Relaxed surfaces of CuPd7S8 (P2/m)

Miller indices refer to the conventional cell with roughly a = 6.5 Å, b = 6.6 Å, c = 6.5 Å, beta = 90.1°. A slab's termination, or an adsorbate's site, needn't be the most stable one. Unless it was free, the lattice is the bulk crystal's, which may come from another functional.

A (100) slab with S added as an adsorbate (4 Cu, 28 Pd and 33 S atoms), relaxed in r2SCAN with the first 33 atoms held:
65
Lattice="6.6219 0 0 0 12.9645 0 0 0 27.148" pbc="T T F"
Pd 3.311 12.665 6.897
S 1.467 1.083 7.044
S 5.155 1.083 7.044
Pd 3.311 6.321 6.999
S 1.309 7.503 7.037
S 5.313 7.503 7.037
Cu 0 12.336 7.176
Pd 0 9.468 7.352
Pd 0 3.01 7.474
S 1.785 10.975 7.743
S 4.837 10.975 7.743
S 1.762 4.504 7.795
S 4.86 4.504 7.795
Pd 3.311 3.281 9.023
Pd 3.311 9.7 9.021
Pd 1.467 6.436 9.138
Pd 5.155 6.436 9.138
Pd 1.623 12.945 9.192
Pd 4.999 12.945 9.192
S 1.795 2.029 10.308
S 4.827 2.029 10.308
S 1.765 8.486 10.278
S 4.857 8.486 10.278
Pd 0 3.44 10.793
Pd 0 9.935 10.776
S 1.496 5.216 11.153
S 5.126 5.216 11.153
S 1.51 11.703 11.18
S 5.112 11.703 11.18
Pd 3.311 8.134 12.029
Pd 3.311 1.665 12.069
Cu 0 6.448 12.315
Cu 0 12.931 12.333
Pd 3.294 4.767 12.576
Pd 3.313 11.24 12.619
S 1.498 1.206 13.506
S 5.132 1.205 13.47
S 1.519 7.674 13.485
S 5.124 7.671 13.471
Pd 6.618 2.983 13.85
Pd 0.016 9.438 13.855
S 4.809 4.387 14.306
S 4.865 10.884 14.349
S 1.761 4.425 14.354
S 1.794 10.878 14.39
Pd 4.976 6.402 15.464
Pd 1.519 6.476 15.511
Pd 5.175 12.931 15.462
Pd 1.5 12.953 15.529
Pd 3.286 3.146 15.611
Pd 3.36 9.66 15.694
S 5.067 8.514 16.705
S 4.845 1.856 16.792
S 1.752 1.92 16.868
S 1.837 8.385 16.883
Pd 0.156 9.98 17.094
Pd 6.547 3.36 17.226
S 4.69 4.987 17.362
S 1.203 5.331 17.57
S 1.41 11.896 17.636
S 5.373 11.884 17.554
Pd 3.372 0.135 17.65
Pd 3.089 6.536 18.167
Cu 6.146 6.421 18.373
S 4.737 8.055 18.744

A (100) slab with S added as an adsorbate (4 Cu, 28 Pd and 33 S atoms), relaxed in r2SCAN with the first 33 atoms held:
65
Lattice="6.6219 0 0 0 12.9645 0 0 0 27.148" pbc="T T F"
Pd 3.311 12.665 6.897
S 1.467 1.083 7.044
S 5.155 1.083 7.044
Pd 3.311 6.321 6.999
S 1.309 7.503 7.037
S 5.313 7.503 7.037
Cu 0 12.336 7.176
Pd 0 9.468 7.352
Pd 0 3.01 7.474
S 1.785 10.975 7.743
S 4.837 10.975 7.743
S 1.762 4.504 7.795
S 4.86 4.504 7.795
Pd 3.311 3.281 9.023
Pd 3.311 9.7 9.021
Pd 1.467 6.436 9.138
Pd 5.155 6.436 9.138
Pd 1.623 12.945 9.192
Pd 4.999 12.945 9.192
S 1.795 2.029 10.308
S 4.827 2.029 10.308
S 1.765 8.486 10.278
S 4.857 8.486 10.278
Pd 0 3.44 10.793
Pd 0 9.935 10.776
S 1.496 5.216 11.153
S 5.126 5.216 11.153
S 1.51 11.703 11.18
S 5.112 11.703 11.18
Pd 3.311 8.134 12.029
Pd 3.311 1.665 12.069
Cu 0 6.448 12.315
Cu 0 12.931 12.333
Pd 3.31 4.761 12.579
Pd 3.317 11.255 12.609
S 1.489 1.197 13.494
S 5.122 1.198 13.494
S 1.508 7.671 13.477
S 5.121 7.668 13.474
Pd 6.607 2.966 13.847
Pd 0.015 9.444 13.848
S 1.772 4.385 14.32
S 4.813 4.38 14.35
S 4.888 10.92 14.342
S 1.779 10.895 14.359
Pd 1.575 6.409 15.481
Pd 5.038 6.424 15.482
Pd 1.443 12.933 15.512
Pd 5.164 12.95 15.51
Pd 3.275 3.121 15.611
Pd 3.35 9.707 15.604
S 1.698 1.904 16.839
S 1.806 8.436 16.767
S 4.947 8.414 16.787
S 4.817 1.908 16.855
Pd 6.557 3.473 17.246
Pd 0.062 9.907 17.272
S 1.666 4.991 17.396
Pd 3.302 0.12 17.611
S 4.976 5.273 17.556
S 1.337 11.871 17.623
S 5.302 11.871 17.605
Cu 6.22 7.052 18.12
Pd 3.357 7.335 18.095
S 1.487 6.258 19.053

A (211) slab (4 Cu, 28 Pd and 32 S atoms), relaxed in r2SCAN:
64
Lattice="9.2666 0 0 -0.2448 11.2399 0 0 0 24.4351" pbc="T T F"
S 2.589 1.404 7.243
S 6.433 6.784 7.416
S -0.117 10.467 7.751
Pd 7.898 8.508 7.914
Pd 1.023 2.854 7.999
S 4.337 4.177 8.133
Cu 4.546 1.9 8.242
Pd 4.428 7.561 8.242
Pd 2.193 10.572 8.26
S 4.543 10.877 8.345
Pd 6.634 4.637 8.373
S 8.95 4.71 8.648
Pd 8.168 0.902 8.771
Pd 0.913 6.649 9.043
S 2.427 8.399 9.094
S 6.476 2.467 9.271
S 7.096 8.896 9.971
S 1.914 2.918 10.062
Pd 3.409 4.7 10.225
S 4.653 6.69 10.332
Pd 5.458 10.48 10.475
S 9.057 0.406 10.835
Pd -0.073 3.781 10.831
Pd 2.117 0.771 10.929
Pd 6.923 6.752 10.874
Cu 9.045 9.408 10.976
S -0.03 7.15 11.084
Pd 3.315 8.37 11.29
S 4.391 0.891 11.448
Pd 5.688 2.844 11.51
S 7.215 4.607 11.752
S 1.702 9.93 12
S 2.587 5.108 12.435
S 6.341 10.431 12.683
Pd 8.113 0.954 12.925
S 0.143 2.907 12.987
Pd 0.975 6.668 13.146
S 4.32 7.888 13.351
Pd 2.417 3.027 13.506
Cu 4.511 5.63 13.459
Pd 4.607 0.017 13.605
S 4.744 3.393 13.6
Pd 6.634 8.286 13.562
Pd 8.098 4.558 13.96
S 8.904 8.349 14.103
Pd 0.881 10.338 14.21
S 2.621 0.88 14.373
S 6.46 6.142 14.464
S 7.325 1.331 15.164
S 1.863 6.64 15.341
Pd 3.376 8.389 15.392
Pd 5.633 2.896 15.664
S 4.607 10.328 15.788
S 9.013 4.162 16.09
Pd 6.922 10.401 16.062
Cu -0.011 1.898 16.194
Pd 2.097 4.466 16.175
Pd -0.138 7.477 16.194
S -0.047 10.861 16.302
Pd 3.512 0.945 16.436
Pd 5.658 6.53 16.522
S 4.406 4.571 16.684
S 7.123 8.254 17.019
S 1.946 2.395 17.192

A (211) slab with H added as an adsorbate (4 Cu, 1 H, 28 Pd and 32 S atoms), relaxed in r2SCAN with the first 32 atoms held:
65
Lattice="9.2666 0 0 -0.2448 11.2399 0 0 0 24.4351" pbc="T T F"
S 2.589 1.404 5.993
S 6.433 6.784 6.166
S -0.117 10.467 6.501
Pd 1.023 2.854 6.749
Pd 7.898 8.508 6.664
S 4.337 4.177 6.883
Cu 4.546 1.9 6.992
Pd 4.428 7.561 6.992
Pd 2.193 10.572 7.01
Pd 6.634 4.637 7.123
S 4.543 10.877 7.095
S 8.95 4.71 7.398
Pd 8.168 0.902 7.521
Pd 0.913 6.649 7.793
S 2.427 8.399 7.844
S 6.476 2.467 8.021
S 7.096 8.896 8.721
S 1.914 2.918 8.812
Pd 3.409 4.7 8.975
S 4.653 6.69 9.082
Pd 5.458 10.48 9.225
S 9.057 0.406 9.585
Pd -0.073 3.781 9.581
Pd 6.923 6.752 9.624
Pd 2.117 0.771 9.679
Cu 9.045 9.408 9.726
S -0.03 7.15 9.834
Pd 3.315 8.37 10.04
S 4.391 0.891 10.198
Pd 5.688 2.844 10.26
S 7.215 4.607 10.502
S 1.702 9.93 10.75
S 2.595 5.1 11.182
S 6.344 10.419 11.432
Pd 8.114 0.949 11.673
S 0.141 2.903 11.739
Pd 0.979 6.658 11.894
S 4.329 7.879 12.102
Pd 2.425 3.016 12.24
Cu 4.533 5.623 12.19
S 4.754 3.379 12.35
Pd 6.638 8.27 12.312
Pd 4.609 0.011 12.353
Pd 8.102 4.564 12.717
S 8.911 8.341 12.851
Pd 0.885 10.333 12.954
S 2.626 0.874 13.126
S 6.473 6.137 13.258
S 7.352 1.317 13.919
S 1.868 6.618 14.094
Pd 3.387 8.369 14.148
Pd 5.676 2.8 14.438
S 4.609 10.321 14.535
S 9.014 4.146 14.845
Pd 6.935 10.399 14.817
Cu 0.009 1.883 14.959
Pd 2.067 4.451 14.97
Pd -0.109 7.483 14.955
S -0.037 10.858 15.048
Pd 3.519 0.934 15.194
Pd 5.746 6.594 15.362
S 4.413 4.587 15.464
S 7.177 8.286 15.791
S 1.957 2.378 15.991
H 4.407 4.283 16.777

A (211) slab with H added as an adsorbate (4 Cu, 1 H, 28 Pd and 32 S atoms), relaxed in r2SCAN with the first 32 atoms held:
65
Lattice="9.2666 0 0 -0.2448 11.2399 0 0 0 24.4351" pbc="T T F"
S 2.589 1.404 5.993
S 6.433 6.784 6.166
S -0.117 10.467 6.501
Pd 1.023 2.854 6.749
Pd 7.898 8.508 6.664
S 4.337 4.177 6.883
Cu 4.546 1.9 6.992
Pd 4.428 7.561 6.992
Pd 2.193 10.572 7.01
Pd 6.634 4.637 7.123
S 4.543 10.877 7.095
S 8.95 4.71 7.398
Pd 8.168 0.902 7.521
Pd 0.913 6.649 7.793
S 2.427 8.399 7.844
S 6.476 2.467 8.021
S 7.096 8.896 8.721
S 1.914 2.918 8.812
Pd 3.409 4.7 8.975
S 4.653 6.69 9.082
Pd 5.458 10.48 9.225
S 9.057 0.406 9.585
Pd -0.073 3.781 9.581
Pd 6.923 6.752 9.624
Pd 2.117 0.771 9.679
Cu 9.045 9.408 9.726
S -0.03 7.15 9.834
Pd 3.315 8.37 10.04
S 4.391 0.891 10.198
Pd 5.688 2.844 10.26
S 7.215 4.607 10.502
S 1.702 9.93 10.75
S 2.58 5.113 11.197
S 6.338 10.426 11.431
Pd 8.102 0.956 11.673
S 0.136 2.909 11.742
Pd 0.986 6.689 11.909
S 4.316 7.902 12.084
Cu 4.505 5.654 12.206
Pd 2.41 3.028 12.263
S 4.731 3.413 12.346
Pd 6.631 8.282 12.299
Pd 4.355 11.237 12.35
Pd 8.081 4.562 12.71
S 8.896 8.354 12.864
Pd 0.862 10.353 12.957
S 2.622 0.878 13.137
S 6.446 6.148 13.222
S 7.29 1.346 13.907
S 1.826 6.643 14.141
Pd 3.419 8.326 14.312
Pd 5.597 2.924 14.41
S 4.58 10.342 14.542
Pd 6.889 10.422 14.826
Cu 9.214 1.901 14.941
S 8.959 4.16 14.853
Pd 2.039 4.46 14.943
Pd 9.052 7.455 14.945
S -0.075 10.872 15.041
Pd 3.461 0.926 15.228
Pd 5.562 6.579 15.257
S 4.346 4.592 15.412
S 7.063 8.27 15.751
H 2.972 8.502 15.781
S 1.897 2.386 15.95

A (211) slab with S added as an adsorbate (4 Cu, 28 Pd and 33 S atoms), relaxed in r2SCAN with the first 32 atoms held:
65
Lattice="9.2666 0 0 -0.2448 11.2399 0 0 0 24.4351" pbc="T T F"
S 2.589 1.404 5.993
S 6.433 6.784 6.166
S -0.117 10.467 6.501
Pd 1.023 2.854 6.749
Pd 7.898 8.508 6.664
S 4.337 4.177 6.883
Cu 4.546 1.9 6.992
Pd 4.428 7.561 6.992
Pd 2.193 10.572 7.01
Pd 6.634 4.637 7.123
S 4.543 10.877 7.095
S 8.95 4.71 7.398
Pd 8.168 0.902 7.521
Pd 0.913 6.649 7.793
S 2.427 8.399 7.844
S 6.476 2.467 8.021
S 7.096 8.896 8.721
S 1.914 2.918 8.812
Pd 3.409 4.7 8.975
S 4.653 6.69 9.082
Pd 5.458 10.48 9.225
S 9.057 0.406 9.585
Pd -0.073 3.781 9.581
Pd 6.923 6.752 9.624
Pd 2.117 0.771 9.679
Cu 9.045 9.408 9.726
S -0.03 7.15 9.834
Pd 3.315 8.37 10.04
S 4.391 0.891 10.198
Pd 5.688 2.844 10.26
S 7.215 4.607 10.502
S 1.702 9.93 10.75
S 2.573 5.107 11.191
S 6.321 10.426 11.44
Pd 8.102 0.949 11.664
S 0.138 2.903 11.741
Pd 0.968 6.662 11.898
S 4.311 7.909 12.124
Pd 2.416 3.007 12.243
Cu 4.514 5.659 12.193
S 4.756 3.429 12.277
Pd 6.615 8.283 12.345
Pd 4.59 0.034 12.385
Pd 8.081 4.562 12.713
S 8.892 8.341 12.852
Pd 0.874 10.327 12.967
S 2.605 0.87 13.191
S 6.437 6.134 13.288
S 7.314 1.302 13.887
S 1.879 6.636 14.098
Pd 3.323 8.46 14.133
Pd 5.656 2.908 14.331
S 4.571 10.414 14.591
S 8.975 4.147 14.846
Pd 6.899 10.39 14.814
Cu 9.201 1.883 14.931
Pd 2.044 4.445 14.998
Pd -0.122 7.483 14.952
S -0.067 10.853 15.05
Pd 3.555 1.211 15.254
Pd 5.825 6.436 15.455
S 4.388 4.489 15.582
S 7.162 8.263 15.805
S 1.785 2.414 16.033
S 5.031 2.725 16.57

A (211) slab with S added as an adsorbate (4 Cu, 28 Pd and 33 S atoms), relaxed in r2SCAN with the first 32 atoms held:
65
Lattice="9.2666 0 0 -0.2448 11.2399 0 0 0 24.4351" pbc="T T F"
S 2.589 1.404 5.993
S 6.433 6.784 6.166
S -0.117 10.467 6.501
Pd 1.023 2.854 6.749
Pd 7.898 8.508 6.664
S 4.337 4.177 6.883
Cu 4.546 1.9 6.992
Pd 4.428 7.561 6.992
Pd 2.193 10.572 7.01
Pd 6.634 4.637 7.123
S 4.543 10.877 7.095
S 8.95 4.71 7.398
Pd 8.168 0.902 7.521
Pd 0.913 6.649 7.793
S 2.427 8.399 7.844
S 6.476 2.467 8.021
S 7.096 8.896 8.721
S 1.914 2.918 8.812
Pd 3.409 4.7 8.975
S 4.653 6.69 9.082
Pd 5.458 10.48 9.225
S 9.057 0.406 9.585
Pd -0.073 3.781 9.581
Pd 6.923 6.752 9.624
Pd 2.117 0.771 9.679
Cu 9.045 9.408 9.726
S -0.03 7.15 9.834
Pd 3.315 8.37 10.04
S 4.391 0.891 10.198
Pd 5.688 2.844 10.26
S 7.215 4.607 10.502
S 1.702 9.93 10.75
S 2.596 5.119 11.211
S 6.332 10.412 11.437
Pd 8.101 0.945 11.672
S 0.142 2.894 11.736
Pd 0.97 6.665 11.913
S 4.28 7.917 12.094
Pd 2.413 3.025 12.265
Cu 4.52 5.667 12.254
Pd 6.609 8.271 12.331
Pd 4.354 11.238 12.348
S 4.725 3.422 12.354
Pd 8.084 4.547 12.687
S 8.88 8.349 12.863
Pd 0.846 10.354 12.953
S 2.618 0.874 13.141
S 6.484 6.126 13.276
S 7.282 1.339 13.903
S 1.807 6.614 14.139
Pd 3.459 8.266 14.3
Pd 5.588 2.951 14.406
S 4.573 10.337 14.529
S 8.941 4.137 14.847
Pd 6.874 10.424 14.844
Cu 9.196 1.886 14.937
Pd 9.036 7.468 14.948
Pd 2.018 4.446 14.969
S -0.084 10.864 15.044
Pd 3.426 0.888 15.241
Pd 5.508 6.608 15.338
S 4.32 4.567 15.424
S 7.087 8.299 15.812
S 1.863 2.36 15.961
S 3.742 7.621 16.486
